Relaxed structures from a DFT study of interstitial Cl in amorphous In-Ga oxide (In:Ga = 1:2)

They can include metastable forms and reference structures, such as a clean host or a free molecule. Learned potentials proposed many of the starting structures, and made any amorphous part.

A periodic cell (ClGa48In24O108, charge -1), relaxed in r2SCAN:
181
Lattice="13.0972 0 0 0 13.0972 0 0 0 13.0972" pbc="T T T"
O 10.602 9.459 0.088
O 0.751 6.117 0.158
Ga 10.216 11.26 0.339
O 3.316 8.764 0.496
O 8.324 10.867 0.467
Ga 13.027 1.99 0.641
In 4.509 0.128 0.718
O 11.148 12.846 0.692
Ga 2.81 3.489 0.799
O 3.489 5.423 0.848
O 0.835 10.609 0.782
O 5.647 11.469 0.896
Ga 8.422 6.078 1.03
O 6.676 5.784 1.107
O 6.243 1.405 1.236
O 12.678 8.242 1.253
O 3.277 1.718 1.359
Ga 11.075 4.245 1.449
O 0.658 0.631 1.625
O 9.053 7.805 1.65
O 11.521 2.486 1.654
O 9.314 4.638 1.801
In 9.922 1.092 1.857
Ga 0.053 6.589 1.929
In 1.817 9.195 2.048
Ga 6.993 10.822 1.957
In 12.849 11.863 2.086
In 10.94 8.806 2.324
O 3.236 12.298 2.332
O 6.754 9.046 2.408
O 10.914 10.946 2.371
Ga 2.248 0.741 2.518
O 12.542 4.906 2.467
Ga 3.042 5.801 2.618
O 1.712 7.084 2.593
O 2.476 4.005 2.653
Ga 6.631 2.11 2.854
O 8.44 1.944 3.051
O 8.071 11.825 3.181
O 6.612 3.876 3.333
Ga 8.175 8.183 3.323
O 3.463 9.479 3.298
O 11.739 7.217 3.43
O 0.659 10.345 3.438
Ga 8.393 4.492 3.495
O 4.495 6.361 3.574
In 5.144 8.375 3.712
Ga 3.791 11.225 3.716
O 10.254 0.28 3.798
O 8.4 6.313 3.781
O 5.6 11.124 3.804
Ga 9.876 11.515 3.882
O 9.554 9.379 3.976
O 5.81 0.947 4.079
O 0.087 12.81 4.059
O 2.602 1.319 4.22
Ga 13.057 4.552 4.222
O 0.415 2.769 4.336
Ga 2.295 3.235 4.371
Ga 6.736 12.385 4.369
O 9.654 3.752 4.55
Ga 9.361 1.834 4.746
In 5.381 4.844 4.798
O 6.995 8.036 4.819
Ga 12.63 1.249 4.907
O 1.657 4.998 4.934
Ga 0.979 11.403 4.903
O 4.055 3.251 5.008
Ga 4.25 1.402 5.057
Ga 11.243 6.853 5.14
O 2.818 11.687 5.263
O 11.097 2.055 5.496
O 11.902 5.151 5.507
Ga 7.981 6.582 5.695
O 10.627 11.379 5.656
O 7.173 4.949 5.847
O 4.892 9.062 5.772
O 9.672 7.214 6.029
O 2.067 7.995 6.04
O 8.123 1.993 6.138
O 11.968 8.258 6.14
O 7.247 12.547 6.076
Ga 10.79 3.774 6.176
In 10.036 9.375 6.198
O 4.524 5.903 6.391
O 8.075 10.124 6.436
O 4.571 0.357 6.537
Ga 6.598 9.027 6.451
O 0.567 10.608 6.499
O 12.948 0.457 6.594
In 2.494 5.964 6.621
Ga 0.517 8.777 6.595
Ga 6.571 1.033 6.841
Ga 3.534 8.795 6.917
Ga 11.348 12.526 6.948
O 5.855 2.737 6.96
O 2.347 2.348 7.081
Ga 3.394 12.101 7.084
Ga 7.627 3.628 7.205
O 9.415 4.467 7.199
O 7.204 7.469 7.305
Ga 7.495 11.455 7.66
O 10.376 0.756 7.755
Ga 1.158 1.182 7.764
O 11.833 3.331 7.845
O 3.58 10.397 7.838
In 4.094 2.863 8.045
O 1.948 12.65 8.123
O 1.427 5.171 8.221
In 5.56 6.231 8.247
O 3.549 7.569 8.306
O 10.062 9.172 8.3
O 6.339 10.055 8.277
O 6.712 0.033 8.431
O 11.661 5.953 8.366
O 0.575 8.724 8.497
O 11.794 11.577 8.461
Ga 12.853 4.606 8.711
O 7.182 4.93 8.651
Ga 9.865 5.383 8.679
In 0.629 11.004 8.658
Ga 11.483 1.792 8.847
O 7.989 2.577 8.855
O 4.16 4.778 8.895
O 8.749 11.698 9.04
In 11.611 7.869 9.136
In 8.177 8.36 9.093
In 8.75 0.724 9.18
O 0.172 1.552 9.294
Ga 4.909 10.497 9.414
O 4.253 12.313 9.403
O 4.875 1.918 9.692
O 9.611 6.928 9.675
Ga 2.571 5.01 9.762
O 6.497 7.368 9.783
In 2.276 8.395 9.855
In 10.437 10.734 9.856
Ga 5.698 0.241 10.125
Ga 7.759 3.919 10.087
O 2.019 10.726 10.162
O 10.401 1.425 10.291
O 2.408 3.274 10.331
O 9.595 4.449 10.312
O 13.011 4.116 10.52
O 11.861 9.403 10.484
O 4.24 9.143 10.605
Ga 2.823 12.409 10.582
O 1.967 6.438 10.703
O 8.678 9.561 10.826
O 7.472 0.425 10.941
O 5.885 11.235 10.943
Ga 0.82 2.33 10.96
O 2.295 0.96 11.169
Ga 3.794 2.183 11.187
O 11.86 6.725 11.207
Ga 5.544 7.838 11.193
Ga 10.159 5.85 11.424
In 7.857 11.457 11.391
Cl 12.982 12.016 11.413
O 9.97 12 11.624
O 6.969 3.704 11.726
O 4.54 6.428 11.684
O 1.299 8.769 11.779
O 5.059 0.818 11.921
Ga 10.708 0.764 11.994
Ga 12.894 5.249 11.975
O 12.4 1.669 12.054
Ga 1.559 10.593 12.187
In 12.348 8.533 12.3
O 3.178 11.603 12.317
O 8.863 6.643 12.412
In 7.163 1.775 12.517
O 4.139 3.384 12.546
O 6.384 8.776 12.517
In 2.661 6.965 12.683
In 4.721 10.131 12.673
O 11.241 4.872 12.834
In 5.46 4.963 12.84
In 8.506 8.723 12.793
O 9.215 1.442 13.016
O 1.151 3.202 13.027

A periodic cell (ClGa48In24O108, charge -1), relaxed in HSE06:
181
Lattice="13.0972 0 0 0 13.0972 0 0 0 13.0972" pbc="T T T"
O 0.769 6.089 0.147
O 10.584 9.471 0.086
Ga 10.205 11.264 0.325
O 3.296 8.766 0.459
O 8.314 10.873 0.459
Ga 13.032 1.958 0.641
In 4.551 0.149 0.746
O 11.133 12.835 0.701
Ga 2.814 3.482 0.798
O 3.492 5.424 0.837
O 0.83 10.577 0.793
O 5.641 11.465 0.9
Ga 8.426 6.09 1.031
O 6.694 5.739 1.084
O 6.267 1.424 1.234
O 12.617 8.195 1.216
O 3.288 1.715 1.363
Ga 11.084 4.247 1.44
O 0.657 0.609 1.647
O 11.527 2.488 1.638
O 9.036 7.819 1.651
O 9.336 4.667 1.811
In 9.936 1.097 1.858
Ga 0.061 6.585 1.906
In 1.847 9.195 2.044
Ga 6.984 10.822 1.967
In 12.857 11.84 2.098
In 10.926 8.798 2.318
O 3.259 12.308 2.326
O 6.745 9.052 2.429
O 10.935 10.933 2.389
Ga 2.26 0.736 2.513
O 12.532 4.923 2.474
O 2.479 4.021 2.643
Ga 3.052 5.811 2.598
O 1.716 7.094 2.564
Ga 6.651 2.122 2.857
O 8.459 1.965 3.038
O 8.07 11.817 3.188
O 6.62 3.88 3.348
Ga 8.172 8.192 3.333
O 3.497 9.479 3.272
O 11.747 7.243 3.439
O 0.7 10.354 3.427
Ga 8.396 4.503 3.488
O 4.495 6.363 3.574
In 5.152 8.366 3.732
Ga 3.801 11.224 3.703
O 10.231 0.281 3.794
O 8.371 6.319 3.778
O 5.603 11.147 3.801
Ga 9.882 11.513 3.882
O 9.551 9.381 3.974
O 5.826 0.959 4.074
O 0.068 12.8 4.082
O 2.619 1.332 4.206
Ga 13.055 4.55 4.224
O 0.423 2.77 4.334
Ga 2.302 3.243 4.349
Ga 6.742 12.395 4.375
O 9.63 3.763 4.568
Ga 9.358 1.844 4.743
In 5.378 4.852 4.802
O 6.997 8.044 4.83
Ga 12.637 1.255 4.919
O 1.651 4.992 4.939
Ga 0.984 11.399 4.9
O 4.059 3.261 4.988
Ga 4.264 1.419 5.055
Ga 11.248 6.865 5.137
O 2.82 11.681 5.241
O 11.098 2.073 5.479
O 11.89 5.153 5.494
Ga 7.975 6.587 5.697
O 10.62 11.376 5.663
O 4.893 9.043 5.78
O 7.153 4.963 5.862
O 9.667 7.225 6.004
O 8.117 1.994 6.133
O 2.06 7.981 6.07
O 7.243 12.545 6.083
Ga 10.776 3.783 6.175
O 11.96 8.257 6.159
In 10.022 9.375 6.196
O 4.509 5.899 6.397
O 8.072 10.124 6.45
O 4.577 0.343 6.511
Ga 6.598 9.028 6.466
O 0.577 10.596 6.489
O 12.935 0.481 6.611
In 2.487 5.952 6.618
Ga 0.509 8.77 6.609
Ga 6.576 1.028 6.85
Ga 3.535 8.791 6.926
O 5.847 2.721 6.964
Ga 11.348 12.521 6.954
O 2.377 2.339 7.119
Ga 3.393 12.098 7.051
Ga 7.619 3.629 7.201
O 9.407 4.478 7.206
O 7.203 7.472 7.313
Ga 7.492 11.457 7.667
O 10.381 0.748 7.764
Ga 1.17 1.181 7.772
O 3.591 10.407 7.818
O 11.81 3.345 7.861
In 4.113 2.86 8.075
O 1.945 12.639 8.079
O 1.427 5.165 8.218
In 5.552 6.228 8.246
O 3.552 7.586 8.321
O 10.048 9.165 8.296
O 6.33 10.069 8.273
O 6.714 0.034 8.44
O 11.669 5.957 8.388
O 0.566 8.732 8.506
O 11.806 11.566 8.459
In 0.641 11.008 8.636
Ga 12.856 4.603 8.717
O 7.145 4.908 8.652
Ga 9.884 5.37 8.687
Ga 11.486 1.789 8.845
O 7.998 2.575 8.847
O 4.153 4.778 8.891
O 8.752 11.71 9.039
In 11.595 7.875 9.129
In 8.178 8.343 9.099
In 8.751 0.729 9.186
O 0.178 1.57 9.291
Ga 4.903 10.507 9.409
O 4.242 12.311 9.426
O 4.877 1.91 9.713
O 9.609 6.92 9.666
Ga 2.567 5.005 9.76
O 6.485 7.375 9.773
In 10.428 10.735 9.839
In 2.272 8.404 9.854
Ga 5.695 0.228 10.143
Ga 7.751 3.912 10.077
O 2.008 10.725 10.143
O 10.403 1.422 10.289
O 9.578 4.46 10.317
O 2.414 3.281 10.359
O 13.025 4.128 10.526
O 11.816 9.392 10.482
O 4.242 9.156 10.603
Ga 2.82 12.391 10.608
O 1.996 6.45 10.693
O 8.663 9.563 10.818
O 7.473 0.425 10.948
O 5.895 11.246 10.937
Ga 0.829 2.329 10.97
O 2.298 0.954 11.159
Ga 3.794 2.172 11.202
O 11.844 6.732 11.211
Ga 5.539 7.848 11.184
Ga 10.147 5.859 11.424
In 7.861 11.458 11.38
Cl 12.99 11.988 11.437
O 9.97 11.999 11.614
O 6.968 3.685 11.715
O 4.559 6.436 11.7
O 1.269 8.765 11.76
O 5.056 0.807 11.938
Ga 10.704 0.761 11.992
Ga 12.876 5.27 11.964
O 12.405 1.645 12.054
Ga 1.555 10.566 12.197
In 12.323 8.546 12.287
O 3.163 11.567 12.314
O 8.873 6.666 12.421
In 7.183 1.776 12.516
O 6.38 8.786 12.509
O 4.15 3.378 12.557
In 2.666 6.954 12.67
In 4.723 10.137 12.669
O 11.237 4.875 12.826
In 5.462 4.956 12.826
In 8.5 8.738 12.789
O 9.222 1.436 13.022
O 1.165 3.154 13.037

A periodic cell (Ga48In24O108), relaxed in r2SCAN:
180
Lattice="13.0972 0 0 0 13.0972 0 0 0 13.0972" pbc="T T T"
O 10.606 9.408 0.111
O 0.752 6.082 0.192
O 3.119 8.998 0.334
O 8.349 10.841 0.444
Ga 10.236 11.211 0.353
Ga 13.034 1.922 0.599
O 0.644 10.538 0.552
O 11.186 12.785 0.697
In 4.536 0.146 0.761
Ga 2.771 3.478 0.791
O 3.497 5.456 0.867
Ga 8.41 6.054 1.036
O 5.723 11.514 0.981
O 6.661 5.774 1.105
O 6.248 1.438 1.247
O 12.719 8.222 1.298
O 3.275 1.726 1.369
Ga 11.08 4.212 1.421
O 0.681 0.587 1.6
O 11.519 2.444 1.58
O 9.04 7.782 1.661
O 9.324 4.623 1.803
In 9.939 1.046 1.867
Ga 0.048 6.541 1.951
Ga 7.077 10.8 1.968
In 12.832 11.844 2.015
In 1.73 9.154 2.059
In 10.93 8.764 2.342
O 3.244 12.282 2.319
O 6.758 9.039 2.417
O 10.904 10.902 2.382
Ga 2.251 0.721 2.515
O 12.524 4.862 2.47
O 2.451 3.991 2.63
Ga 3.047 5.776 2.647
O 1.715 7.059 2.599
Ga 6.65 2.09 2.881
O 8.458 1.901 3.065
O 3.463 9.44 3.208
O 8.081 11.795 3.226
Ga 8.165 8.165 3.341
O 6.641 3.856 3.357
O 11.729 7.172 3.437
O 0.649 10.367 3.357
Ga 8.414 4.483 3.503
O 4.493 6.348 3.609
Ga 3.783 11.181 3.681
O 10.284 0.252 3.808
O 8.372 6.301 3.802
In 5.141 8.374 3.75
O 5.573 11.056 3.906
Ga 9.898 11.489 3.911
O 9.551 9.347 4.003
O 0.054 12.777 4.023
O 5.814 0.909 4.083
O 2.592 1.275 4.224
Ga 13.033 4.498 4.222
O 0.4 2.72 4.31
Ga 2.286 3.19 4.343
Ga 6.715 12.34 4.398
O 9.655 3.737 4.569
Ga 9.357 1.815 4.763
In 5.391 4.808 4.807
O 6.984 8.043 4.847
Ga 12.596 1.207 4.883
O 1.644 4.953 4.903
Ga 0.932 11.383 4.878
O 4.056 3.216 4.956
Ga 4.248 1.371 5.059
Ga 11.234 6.811 5.152
O 2.78 11.609 5.219
O 11.086 2.029 5.515
O 11.909 5.117 5.526
Ga 7.966 6.571 5.716
O 10.637 11.342 5.69
O 4.852 9.034 5.815
O 7.164 4.938 5.892
O 9.667 7.178 6.051
O 2.051 7.949 6.066
O 11.964 8.225 6.13
O 7.263 12.52 6.097
O 8.126 1.972 6.165
Ga 10.793 3.743 6.199
In 10.035 9.336 6.218
O 4.513 5.824 6.412
O 4.557 0.283 6.518
Ga 6.568 9.02 6.489
O 8.081 10.073 6.538
O 0.532 10.575 6.474
O 12.95 0.425 6.565
In 2.483 5.902 6.574
Ga 0.5 8.748 6.597
Ga 6.57 1.004 6.849
O 5.838 2.699 6.958
Ga 3.498 8.766 6.953
Ga 3.341 12.043 7.003
Ga 11.387 12.483 6.978
O 2.352 2.317 7.058
Ga 7.629 3.61 7.228
O 9.43 4.432 7.234
O 7.192 7.458 7.328
Ga 1.157 1.15 7.737
Ga 7.457 11.439 7.692
O 10.388 0.704 7.779
O 11.853 3.293 7.858
O 3.4 10.363 7.903
In 4.085 2.807 8.062
O 1.944 12.612 8.061
O 1.437 5.146 8.207
O 6.213 10.099 8.239
In 5.567 6.184 8.25
O 3.576 7.492 8.302
O 10.111 9.137 8.33
O 11.687 5.946 8.415
O 6.678 0.007 8.454
O 0.62 8.719 8.516
O 11.882 11.601 8.525
Ga 12.864 4.574 8.719
O 7.211 4.934 8.679
Ga 9.89 5.359 8.704
In 0.725 10.959 8.67
Ga 11.496 1.752 8.86
O 7.958 2.564 8.877
O 4.207 4.715 8.947
In 8.198 8.304 9.104
O 8.728 11.678 9.079
In 8.744 0.722 9.175
In 11.635 7.856 9.243
O 0.184 1.464 9.294
Ga 4.838 10.505 9.434
O 4.159 12.276 9.556
O 4.861 1.863 9.709
Ga 2.579 4.89 9.736
O 9.632 6.906 9.706
O 6.453 7.402 9.778
In 2.26 8.121 9.808
In 10.463 10.717 9.81
Ga 7.769 3.914 10.114
Ga 5.68 0.204 10.157
O 2.402 3.147 10.221
O 10.391 1.436 10.302
O 9.606 4.433 10.337
O 13.003 4.058 10.527
O 11.94 9.485 10.521
O 4.12 9.172 10.594
O 1.55 11.108 10.575
O 1.915 6.237 10.742
O 8.699 9.523 10.825
Ga 2.786 12.454 10.797
O 5.931 11.183 10.945
O 7.482 0.398 10.952
Ga 0.822 2.275 10.951
Ga 3.798 2.171 11.206
O 11.881 6.761 11.246
Ga 5.478 7.884 11.165
In 7.925 11.446 11.338
O 2.28 0.991 11.373
Ga 10.186 5.832 11.454
O 1.333 8.603 11.649
O 10.084 11.953 11.611
O 6.955 3.691 11.743
O 4.49 6.485 11.708
Ga 10.708 0.717 11.979
O 5.08 0.823 11.954
O 12.484 1.411 12.02
Ga 12.934 5.248 11.953
In 12.407 8.624 12.348
Ga 1.906 10.287 12.331
O 8.862 6.613 12.42
O 3.304 11.607 12.437
In 7.177 1.758 12.526
O 4.071 3.439 12.508
O 6.368 8.742 12.522
In 2.624 6.943 12.695
In 4.884 10.213 12.697
O 11.267 4.849 12.812
In 5.436 4.98 12.833
In 8.515 8.687 12.787
O 9.225 1.361 13.025
O 1.109 3.187 12.999
